Relaxed structures: P63/mmc TaS2(0001) on I-42m NiSi3P4(101)

12 cells of TaS2(0001) on 4 of NiSi3P4(101), with [1-210] along [010]; the film is strained by +3.5% and +0.4% in the plane and −1.5% along its normal. The learned potential PET-MAD placed the film on the substrate, for up to three pairs of terminations. DFT then relaxed up to 6 Å on each side of the interface, with the rest of the substrate held and the rest of the film rigid, and the same atoms of each slab alone.

The interface (20 Ni, 80 P, 48 S, 60 Si and 24 Ta atoms), relaxed in r2SCAN+rVV10:
232
Lattice="10.3096 0 0 0 11.5518 0 0 0 48" pbc="T T F"
P 3.672 7.495 7.43
P 8.827 7.495 7.43
P 1.087 1.619 7.569
P 6.242 1.619 7.569
Ni 0.874 10.981 7.955
Ni 6.029 10.981 7.955
Si 2.486 9.255 8.176
Si 7.641 9.255 8.176
P 1.221 5.129 8.595
P 6.376 5.129 8.595
P 3.975 10.911 8.67
P 9.129 10.911 8.67
Si 0.347 3.069 9.111
Si 5.502 3.069 9.111
Si 5.001 6.967 9.103
Si 10.156 6.967 9.103
Si 2.451 0.96 9.157
Si 7.605 0.96 9.157
P 3.533 2.794 9.995
P 8.688 2.794 9.995
P 1.315 8.519 9.993
P 6.47 8.519 9.993
Si 2.5 4.741 10.403
Si 7.655 4.741 10.403
Si 0.067 10.345 10.442
Si 5.222 10.345 10.442
P 3.848 6.451 11
P 9.002 6.451 11
P 1.247 0.608 11.052
P 6.402 0.608 11.052
Ni 0.013 2.383 11.423
Ni 5.168 2.383 11.423
Ni 2.605 8.078 11.651
Ni 7.76 8.078 11.651
P 1.229 4.031 12.163
P 6.384 4.031 12.163
P 3.809 9.774 12.158
P 8.964 9.774 12.158
Si 2.577 0.038 12.732
Si 7.732 0.038 12.732
Si 0 5.814 12.732
Si 5.155 5.814 12.732
P 3.91 1.808 13.241
P 9.064 1.808 13.241
P 1.332 7.584 13.241
P 6.487 7.584 13.241
Si 2.577 3.501 13.886
Si 7.732 3.501 13.886
Si 0 9.277 13.886
Si 5.155 9.277 13.886
P 3.91 5.194 14.53
P 9.064 5.194 14.53
P 1.332 10.97 14.53
P 6.487 10.97 14.53
Si 0 1.188 15.039
Si 5.155 1.188 15.039
Si 2.577 6.964 15.039
Si 7.732 6.964 15.039
P 1.245 2.997 15.626
P 6.4 2.997 15.626
P 3.823 8.773 15.626
P 8.977 8.773 15.626
Ni 0 4.651 16.192
Ni 5.155 4.651 16.192
Ni 2.577 10.427 16.192
Ni 7.732 10.427 16.192
P 3.823 0.529 16.759
P 8.977 0.529 16.759
P 1.245 6.305 16.759
P 6.4 6.305 16.759
Si 2.577 2.338 17.346
Si 7.732 2.338 17.346
Si 0 8.114 17.346
Si 5.155 8.114 17.346
P 3.91 4.108 17.854
P 9.064 4.108 17.854
P 1.332 9.884 17.854
P 6.487 9.884 17.854
Si 0 0.025 18.499
Si 5.155 0.025 18.499
Si 2.577 5.801 18.499
Si 7.732 5.801 18.499
P 1.332 1.718 19.143
P 6.487 1.718 19.143
P 3.91 7.494 19.143
P 9.064 7.494 19.143
Si 0 3.488 19.652
Si 5.155 3.488 19.652
Si 2.577 9.264 19.652
Si 7.732 9.264 19.652
P 1.245 5.297 20.239
P 6.4 5.297 20.239
P 3.823 11.073 20.239
P 8.977 11.073 20.239
Ni 2.577 1.175 20.805
Ni 7.732 1.175 20.805
Ni 0 6.951 20.805
Ni 5.155 6.951 20.805
P 3.823 2.829 21.372
P 8.977 2.829 21.372
P 1.245 8.605 21.372
P 6.4 8.605 21.372
Si 2.577 4.638 21.959
Si 7.732 4.638 21.959
Si 0 10.414 21.959
Si 5.155 10.414 21.959
P 1.332 0.633 22.468
P 6.487 0.633 22.468
P 3.91 6.409 22.468
P 9.064 6.409 22.468
Si 0 2.325 23.112
Si 5.155 2.325 23.112
Si 2.577 8.101 23.112
Si 7.732 8.101 23.112
P 1.332 4.019 23.756
P 6.487 4.019 23.756
P 3.91 9.794 23.756
P 9.064 9.794 23.756
Si 2.577 0.013 24.265
Si 7.732 0.013 24.265
Si 0 5.788 24.265
Si 5.155 5.788 24.265
P 8.957 1.807 24.849
P 1.194 7.625 24.821
P 6.396 7.61 24.822
P 3.828 1.824 24.861
Ni 5.21 9.307 25.343
Ni 7.78 3.52 25.429
Ni 10.307 9.309 25.404
Ni 2.524 3.426 25.585
P 3.86 5.138 25.946
P 9.008 5.218 26.041
P 1.248 10.938 26.027
P 6.464 10.89 26.041
Si 2.591 6.958 26.46
Si 7.77 7.041 26.524
Si 5.185 1.12 26.576
Si 10.192 1.116 26.622
P 3.868 8.767 26.901
P 6.529 2.915 27.094
P 0.89 3.067 27.097
P 9.103 8.781 27.11
Si 5.22 4.685 27.715
Si 2.898 2.716 27.814
Si 2.571 10.414 27.793
Si 7.666 10.342 27.923
Si 10.139 4.956 28.029
P 3.861 0.707 28.33
P 6.548 6.42 28.285
P 1.57 6.416 28.374
P 9.081 0.48 28.521
Si 4.811 7.866 28.736
Si 7.659 2.188 28.987
Si 10.111 7.817 28.993
P 3.836 4.065 29.303
P 5.761 9.865 29.343
Ni 8.461 6.181 29.406
Ni 3.447 6.252 29.516
P 1.09 9.863 29.497
P 8.74 4.069 29.636
S 2.242 9.609 31.4
S 0.668 0.961 31.509
S 4.098 0.978 31.495
S 7.529 0.999 31.476
S 4.119 6.596 31.522
S 7.639 6.658 31.507
S 5.921 9.619 31.508
S 9.234 9.602 31.503
S 5.846 3.806 31.6
S 0.682 6.639 31.55
S 2.354 3.78 31.662
S 9.275 3.792 31.731
Ta 2.401 0.05 33.011
Ta 5.791 0.086 33.023
Ta 0.6 8.578 33.045
Ta 4.112 8.575 32.952
Ta 9.277 11.55 33.043
Ta 4.121 2.797 33.147
Ta 2.385 5.752 33.123
Ta 5.889 5.754 33.071
Ta 7.643 8.566 33.054
Ta 0.756 2.754 33.19
Ta 7.467 2.804 33.166
Ta 9.295 5.86 33.158
S 2.404 9.568 34.41
S 5.829 9.582 34.416
S 0.683 0.825 34.639
S 4.104 0.867 34.632
S 7.539 0.862 34.603
S 9.276 3.799 34.579
S 4.15 6.733 34.554
S 7.547 6.703 34.644
S 9.273 9.609 34.581
S 2.433 3.819 34.682
S 5.813 3.844 34.657
S 0.713 6.718 34.664
S 2.42 1.848 37.556
S 5.857 1.848 37.556
S 9.293 1.848 37.556
S 0.702 4.736 37.556
S 4.138 4.736 37.556
S 7.575 4.736 37.556
S 2.42 7.624 37.556
S 5.857 7.624 37.556
S 9.293 7.624 37.556
S 0.702 10.511 37.556
S 4.138 10.511 37.556
S 7.575 10.511 37.556
Ta 0.701 2.801 39.078
Ta 4.137 2.801 39.078
Ta 7.574 2.801 39.078
Ta 2.419 5.689 39.078
Ta 5.856 5.689 39.078
Ta 9.292 5.689 39.078
Ta 0.701 8.576 39.078
Ta 4.137 8.576 39.078
Ta 7.574 8.576 39.078
Ta 2.419 11.464 39.078
Ta 5.856 11.464 39.078
Ta 9.292 11.464 39.078
S 2.419 1.85 40.619
S 5.856 1.85 40.619
S 9.292 1.85 40.619
S 0.701 4.738 40.619
S 4.137 4.738 40.619
S 7.574 4.738 40.619
S 2.419 7.626 40.619
S 5.856 7.626 40.619
S 9.292 7.626 40.619
S 0.701 10.514 40.619
S 4.137 10.514 40.619
S 7.574 10.514 40.619

The strained slab of P63/mmc TaS2(0001) alone (48 S and 24 Ta atoms), relaxed in r2SCAN+rVV10:
72
Lattice="10.3096 0 0 0 11.5518 0 0 0 22.4" pbc="T T F"
S 2.579 2.209 6.65
S 6.016 2.209 6.65
S 0.862 5.097 6.65
S 4.298 5.096 6.65
S 7.734 5.097 6.65
S 9.453 7.984 6.65
S 0.862 10.873 6.65
S 4.298 10.872 6.65
S 7.734 10.873 6.65
S 9.453 2.208 6.65
S 2.579 7.985 6.65
S 6.017 7.985 6.65
Ta 2.58 0.281 8.189
Ta 6.015 0.281 8.189
Ta 9.452 0.28 8.189
Ta 0.861 3.169 8.189
Ta 4.297 3.168 8.189
Ta 7.734 3.169 8.189
Ta 2.58 6.057 8.189
Ta 6.015 6.057 8.189
Ta 9.452 6.056 8.189
Ta 0.86 8.946 8.189
Ta 4.297 8.944 8.189
Ta 7.735 8.946 8.189
S 2.578 2.21 9.718
S 6.016 2.21 9.718
S 9.452 2.209 9.717
S 0.861 5.098 9.718
S 4.297 5.097 9.718
S 7.733 5.098 9.718
S 2.578 7.986 9.717
S 6.016 7.986 9.717
S 9.452 7.985 9.718
S 0.861 10.874 9.718
S 4.297 10.873 9.718
S 7.733 10.874 9.718
S 0.85 1.349 12.673
S 4.286 1.349 12.673
S 7.723 1.349 12.673
S 2.568 4.236 12.673
S 6.005 4.236 12.673
S 9.441 4.236 12.673
S 0.85 7.124 12.673
S 4.286 7.124 12.673
S 7.723 7.124 12.673
S 2.568 10.012 12.673
S 6.005 10.012 12.673
S 9.441 10.012 12.673
Ta 2.567 0.396 14.195
Ta 6.003 0.396 14.195
Ta 9.44 0.396 14.195
Ta 0.849 3.284 14.195
Ta 4.285 3.284 14.195
Ta 7.722 3.284 14.195
Ta 2.567 6.171 14.195
Ta 6.003 6.171 14.195
Ta 9.44 6.171 14.195
Ta 0.849 9.059 14.195
Ta 4.285 9.059 14.195
Ta 7.722 9.059 14.195
S 0.848 1.346 15.736
S 4.285 1.346 15.736
S 7.721 1.346 15.736
S 2.567 4.234 15.736
S 6.003 4.234 15.736
S 9.44 4.234 15.736
S 0.848 7.122 15.736
S 4.285 7.122 15.736
S 7.721 7.122 15.736
S 2.567 10.01 15.736
S 6.003 10.01 15.736
S 9.44 10.01 15.736

The interface (20 Ni, 80 P, 48 S, 60 Si and 24 Ta atoms), relaxed in r2SCAN+rVV10:
232
Lattice="10.3096 0 0 0 11.5518 0 0 0 48" pbc="T T F"
P 4.007 3.006 7.137
P 9.162 3.006 7.137
P 1.18 8.99 7.781
P 6.335 8.99 7.781
Si 3.491 1.061 8.02
Si 8.646 1.061 8.02
Si 5.088 10.73 8.388
Si 10.243 10.73 8.388
Si 3.25 4.284 8.766
Si 8.405 4.284 8.766
P 3.872 6.43 8.764
P 9.027 6.43 8.764
P 1.369 0.876 8.981
P 6.524 0.876 8.981
Ni 4.861 2.52 9.338
Ni 10.015 2.52 9.338
Ni 2.445 8.211 9.29
Ni 7.6 8.211 9.29
P 1.252 4.012 9.948
P 6.407 4.012 9.948
P 3.741 9.817 10.019
P 8.896 9.817 10.019
Si 5.124 5.872 10.479
Si 10.278 5.872 10.479
Si 2.506 0.054 10.727
Si 7.661 0.054 10.727
P 1.36 7.601 11.07
P 6.515 7.601 11.07
P 3.886 1.807 11.177
P 9.041 1.807 11.177
Si 5.121 9.257 11.733
Si 10.275 9.257 11.733
Si 2.541 3.534 11.753
Si 7.696 3.534 11.753
P 3.938 5.212 12.385
P 9.093 5.212 12.385
P 1.273 10.946 12.476
P 6.428 10.946 12.476
Si 0 1.188 12.926
Si 5.155 1.188 12.926
Si 2.577 6.964 12.926
Si 7.732 6.964 12.926
P 1.245 2.997 13.513
P 6.4 2.997 13.513
P 3.823 8.773 13.513
P 8.977 8.773 13.513
Ni 0 4.651 14.079
Ni 5.155 4.651 14.079
Ni 2.577 10.427 14.079
Ni 7.732 10.427 14.079
P 3.823 0.529 14.646
P 8.977 0.529 14.646
P 1.245 6.305 14.646
P 6.4 6.305 14.646
Si 2.577 2.338 15.233
Si 7.732 2.338 15.233
Si 0 8.114 15.233
Si 5.155 8.114 15.233
P 3.91 4.108 15.742
P 9.064 4.108 15.742
P 1.332 9.884 15.742
P 6.487 9.884 15.742
Si 0 0.025 16.386
Si 5.155 0.025 16.386
Si 2.577 5.801 16.386
Si 7.732 5.801 16.386
P 1.332 1.718 17.03
P 6.487 1.718 17.03
P 3.91 7.494 17.03
P 9.064 7.494 17.03
Si 0 3.488 17.539
Si 5.155 3.488 17.539
Si 2.577 9.264 17.539
Si 7.732 9.264 17.539
P 1.245 5.297 18.126
P 6.4 5.297 18.126
P 3.823 11.073 18.126
P 8.977 11.073 18.126
Ni 2.577 1.175 18.693
Ni 7.732 1.175 18.693
Ni 0 6.951 18.693
Ni 5.155 6.951 18.693
P 3.823 2.829 19.259
P 8.977 2.829 19.259
P 1.245 8.605 19.259
P 6.4 8.605 19.259
Si 2.577 4.638 19.846
Si 7.732 4.638 19.846
Si 0 10.414 19.846
Si 5.155 10.414 19.846
P 1.332 0.633 20.355
P 6.487 0.633 20.355
P 3.91 6.409 20.355
P 9.064 6.409 20.355
Si 0 2.325 20.999
Si 5.155 2.325 20.999
Si 2.577 8.101 20.999
Si 7.732 8.101 20.999
P 1.332 4.019 21.644
P 6.487 4.019 21.644
P 3.91 9.794 21.644
P 9.064 9.794 21.644
Si 2.577 0.013 22.152
Si 7.732 0.013 22.152
Si 0 5.788 22.152
Si 5.155 5.788 22.152
P 3.823 1.821 22.739
P 8.977 1.821 22.739
P 1.245 7.597 22.739
P 6.4 7.597 22.739
Ni 2.577 3.476 23.306
Ni 7.732 3.476 23.306
Ni 0 9.252 23.306
Ni 5.155 9.252 23.306
P 3.823 5.13 23.872
P 8.977 5.13 23.872
P 1.245 10.906 23.872
P 6.4 10.906 23.872
Si 0 1.163 24.459
Si 5.155 1.163 24.459
Si 2.577 6.939 24.459
Si 7.732 6.939 24.459
P 3.858 8.726 24.92
P 9.051 8.711 24.925
P 1.389 2.908 25.002
P 6.508 2.92 24.985
Si 0.014 4.602 25.584
Si 5.119 4.593 25.63
Si 7.726 10.406 25.597
Si 2.573 10.445 25.654
P 6.456 6.308 26.25
P 3.966 0.539 26.346
P 9.079 0.522 26.285
P 1.353 6.301 26.309
Si 5.024 8.055 26.716
Si 10.267 8.084 26.716
Si 7.71 2.241 26.854
Si 2.602 2.279 26.909
P 6.247 9.928 27.216
P 9.06 4.036 27.324
P 1.243 9.9 27.407
P 3.916 4.096 27.472
Ni 0.012 0.02 28.021
Ni 7.556 5.48 27.953
Ni 2.341 5.511 28.136
Ni 5.155 11.546 28.128
P 8.863 7.281 28.318
P 3.772 7.316 28.529
Si 0.686 3.8 28.576
Si 5.976 3.809 28.6
P 1.412 1.674 28.673
P 6.61 1.676 28.693
Si 7.527 9.027 28.798
Si 2.368 9.003 29.224
P 9.251 10.343 29.417
P 4.306 10.323 29.721
P 0.884 5.638 29.817
P 6.494 5.611 29.82
Si 10.302 8.246 29.83
Si 5.521 8.18 29.854
S 9.403 2.19 31.746
S 5.918 2.202 31.826
S 7.566 5.101 31.817
S 0.823 10.848 31.843
S 7.714 10.851 31.831
S 2.577 2.2 31.866
S 0.944 5.079 31.948
S 4.202 5.09 31.935
S 2.566 7.98 31.916
S 9.47 7.964 31.865
S 4.228 10.815 31.937
S 5.89 8.008 32.005
Ta 7.691 3.074 33.322
Ta 2.419 0.291 33.412
Ta 6.058 0.329 33.379
Ta 9.429 0.299 33.366
Ta 0.761 3.026 33.363
Ta 4.268 3.144 33.448
Ta 9.392 6.035 33.37
Ta 0.875 8.961 33.446
Ta 7.732 8.971 33.415
Ta 5.898 6.027 33.478
Ta 2.611 6.109 33.514
Ta 4.163 8.886 33.534
S 0.803 5.05 34.85
S 7.689 5.054 34.844
S 2.521 2.227 34.941
S 6.005 2.214 34.934
S 9.375 2.208 34.912
S 6.009 8.019 34.942
S 9.427 7.96 34.881
S 7.725 10.883 34.914
S 4.267 10.953 34.859
S 4.25 5.061 35.029
S 0.778 10.894 34.957
S 2.496 8.007 35.063
S 0.809 1.289 37.887
S 4.245 1.289 37.887
S 7.682 1.289 37.887
S 2.527 4.177 37.887
S 5.964 4.177 37.887
S 9.4 4.177 37.887
S 0.809 7.064 37.887
S 4.245 7.064 37.887
S 7.682 7.064 37.887
S 2.527 9.953 37.887
S 5.964 9.953 37.887
S 9.4 9.953 37.887
Ta 2.526 0.336 39.408
Ta 5.963 0.336 39.408
Ta 9.399 0.336 39.408
Ta 0.808 3.224 39.408
Ta 4.244 3.224 39.408
Ta 7.681 3.224 39.408
Ta 2.526 6.112 39.408
Ta 5.963 6.112 39.408
Ta 9.399 6.112 39.408
Ta 0.808 9 39.408
Ta 4.244 9 39.408
Ta 7.681 9 39.408
S 0.808 1.286 40.949
S 4.244 1.286 40.949
S 7.681 1.286 40.949
S 2.526 4.174 40.949
S 5.963 4.174 40.949
S 9.399 4.174 40.949
S 0.808 7.062 40.949
S 4.244 7.062 40.949
S 7.681 7.062 40.949
S 2.526 9.95 40.949
S 5.963 9.95 40.949
S 9.399 9.95 40.949
